Relaxed point defects in Mn3Co8Si5 (Pm-3m)

Each is one defect in a periodic cell, named by the atoms that it adds and removes. Nearby atoms may have rearranged, and its site needn't be the most stable one. Unless it was free, the lattice is the bulk crystal's, which may come from another functional.

Pb in place of one Mn atom (Co32Mn11PbSi20, net moment 65 μB), relaxed in r2SCAN:
64
Lattice="5.5709 -5.5709 -5.5709 5.5709 5.5709 -5.5709 5.5709 5.5709 5.5709" pbc="T T T"
Mn 8.362 -0.001 -8.356
Co 9.763 1.311 -6.882
Mn 8.35 -2.785 -5.572
Si 8.356 0 -5.571
Mn 8.362 2.785 -5.57
Mn 13.921 2.785 -5.57
Si 11.142 2.785 -5.461
Co 6.949 -1.311 -4.26
Co 6.94 1.378 -4.214
Co 9.772 1.357 -4.193
Co 6.94 4.193 -4.214
Co 9.772 4.214 -4.193
Co 12.511 4.214 -4.193
Pb 5.571 -2.785 -2.785
Mn 2.791 0.001 -2.785
Mn 8.35 0.001 -2.785
Si 5.571 0.11 -2.785
Si 2.785 2.785 -2.785
Mn 5.571 2.785 -2.785
Si 8.356 2.785 -2.785
Mn 11.142 2.785 -2.785
Si 5.571 5.461 -2.785
Mn 8.35 5.57 -2.785
Si 11.142 5.573 -2.785
Co 4.201 1.378 -1.357
Co 6.94 1.378 -1.357
Co 9.772 1.357 -1.378
Co 4.201 4.193 -1.357
Co 6.94 4.193 -1.357
Co 9.772 4.214 -1.378
Co 12.511 4.214 -1.378
Co 9.782 6.932 -1.361
Co 12.502 6.932 -1.361
Co 4.193 -1.311 -1.311
Co 6.949 -1.311 -1.311
Co 6.949 6.882 -1.311
Si 11.142 2.785 -0.11
Si 2.785 0 0
Si 5.571 0.012 0.012
Si 8.356 0 0
Si 5.571 2.785 0.002
Mn 8.362 2.785 -0.001
Si 5.571 5.559 0.012
Si 8.356 5.571 0
Si 11.142 5.583 -0.012
Si 11.142 8.356 -0.002
Co 1.378 1.311 1.311
Co 9.763 1.311 1.311
Co 9.763 4.26 1.311
Co 4.211 1.361 1.361
Co 6.931 1.361 1.361
Co 4.211 4.21 1.361
Co 6.931 4.21 1.361
Co 6.94 6.928 1.378
Co 9.772 6.949 1.357
Co 9.772 9.764 1.357
Si 2.9 2.785 2.785
Mn 5.571 2.785 2.785
Si 8.241 2.785 2.785
Si 5.571 5.569 2.785
Co 4.211 4.21 4.21
Co 6.931 4.21 4.21
Co 6.94 6.928 4.193
Si 5.571 5.559 5.559

Pb in place of one Co atom (Co31Mn12PbSi20, net moment 69.6 μB), relaxed in r2SCAN:
64
Lattice="5.5709 -5.5709 -5.5709 5.5709 5.5709 -5.5709 5.5709 5.5709 5.5709" pbc="T T T"
Co 6.935 1.363 -6.933
Co 9.77 1.354 -6.922
Si 5.574 0.02 -5.568
Si 8.348 0.009 -5.56
Si 5.578 2.77 -5.564
Mn 8.354 2.776 -5.57
Si 11.152 2.777 -5.561
Co 4.216 -4.213 -4.213
Co 6.929 -1.342 -4.213
Co 4.209 1.363 -4.207
Co 6.933 1.37 -4.209
Co 9.78 1.364 -4.208
Co 6.929 4.216 -4.213
Co 9.791 4.199 -4.217
Co 12.505 4.209 -4.207
Si 5.582 0.009 -2.794
Mn 8.35 0.018 -2.791
Mn 5.572 2.776 -2.788
Si 8.345 2.777 -2.796
Mn 11.143 2.783 -2.794
Si 11.151 5.582 -2.794
Mn 13.918 5.572 -2.788
Mn 5.5 -2.727 -2.727
Si 5.442 5.442 -2.655
Mn 8.415 5.5 -2.727
Co 4.229 -1.383 -1.383
Co 6.941 -1.355 -1.355
Co 1.358 1.358 -1.355
Co 4.22 1.354 -1.372
Co 6.934 1.364 -1.362
Co 9.772 1.362 -1.369
Co 6.925 4.199 -1.351
Co 9.759 4.229 -1.383
Co 12.496 4.22 -1.372
Co 9.786 6.941 -1.355
Co 4.188 4.188 -1.342
Co 6.929 6.929 -1.342
Si 2.915 -0.129 -0.129
Mn 2.844 2.844 -0.071
Si 11.013 2.915 -0.129
Si 5.59 0.003 0.003
Si 8.341 0.007 0.007
Si 5.58 2.777 0.011
Mn 8.347 2.783 0.001
Si 5.574 5.574 0.02
Si 8.348 5.582 0.009
Mn 8.35 8.35 0.018
Pb 1.411 1.411 1.411
Co 4.229 1.358 1.358
Co 6.941 1.362 1.362
Co 4.215 4.215 1.37
Co 6.935 4.209 1.363
Co 9.77 4.22 1.354
Co 6.933 6.933 1.37
Co 9.772 9.772 1.362
Mn 5.589 2.779 2.779
Si 8.347 2.774 2.774
Si 5.578 5.578 2.77
Mn 8.354 5.572 2.776
Si 8.345 8.345 2.777
Si 2.927 2.927 2.927
Co 4.207 4.207 4.207
Co 6.933 4.201 4.201
Si 5.462 5.462 5.462

Pb in place of one Si atom (Co32Mn12PbSi19, net moment 68 μB), relaxed in r2SCAN:
64
Lattice="5.5709 -5.5709 -5.5709 5.5709 5.5709 -5.5709 5.5709 5.5709 5.5709" pbc="T T T"
Mn 8.356 0 -8.356
Co 6.946 1.364 -6.935
Co 9.766 1.364 -6.935
Si 5.571 0 -5.571
Si 8.356 0.012 -5.583
Si 5.583 2.785 -5.559
Mn 8.356 2.785 -5.571
Si 11.13 2.785 -5.559
Co 6.866 -1.295 -4.276
Co 4.207 1.364 -4.195
Co 6.935 1.375 -4.207
Co 9.778 1.375 -4.207
Co 4.207 4.207 -4.195
Co 6.935 4.195 -4.207
Co 9.778 4.195 -4.207
Co 12.506 4.207 -4.195
Si 2.785 -2.785 -2.785
Mn 5.536 -2.785 -2.785
Mn 2.785 0 -2.785
Si 5.559 0.012 -2.785
Mn 8.356 0.035 -2.785
Si 2.785 2.785 -2.785
Mn 5.571 2.785 -2.785
Si 8.356 2.785 -2.785
Mn 11.142 2.785 -2.785
Mn 8.356 5.536 -2.785
Si 5.559 5.559 -2.785
Si 11.154 5.559 -2.785
Co 1.375 -1.364 -1.364
Co 4.195 -1.364 -1.364
Co 4.207 1.364 -1.375
Co 6.935 1.375 -1.364
Co 9.778 1.375 -1.364
Co 4.207 4.207 -1.375
Co 6.935 4.195 -1.364
Co 9.778 4.195 -1.364
Co 12.506 4.207 -1.375
Co 6.866 -1.295 -1.295
Co 6.866 6.866 -1.295
Co 9.846 6.866 -1.295
Si 0 0 0
Si 2.785 -0.012 -0.012
Si 5.571 0 0
Si 8.356 0.012 0.012
Mn 2.785 2.785 -0.035
Si 5.583 2.785 -0.012
Mn 8.356 2.785 0
Si 11.13 2.785 -0.012
Si 5.571 5.571 0
Si 8.356 5.559 0.012
Mn 8.356 8.356 0.035
Co 1.295 1.295 1.295
Co 4.276 1.295 1.295
Co 4.276 4.276 1.295
Co 6.946 1.364 1.364
Co 9.766 1.364 1.364
Co 6.946 4.207 1.364
Co 9.766 4.207 1.364
Co 6.935 6.935 1.375
Pb 2.785 2.785 2.785
Mn 5.606 2.785 2.785
Si 5.583 5.583 2.785
Co 6.935 6.935 4.195
Co 4.276 4.276 4.276
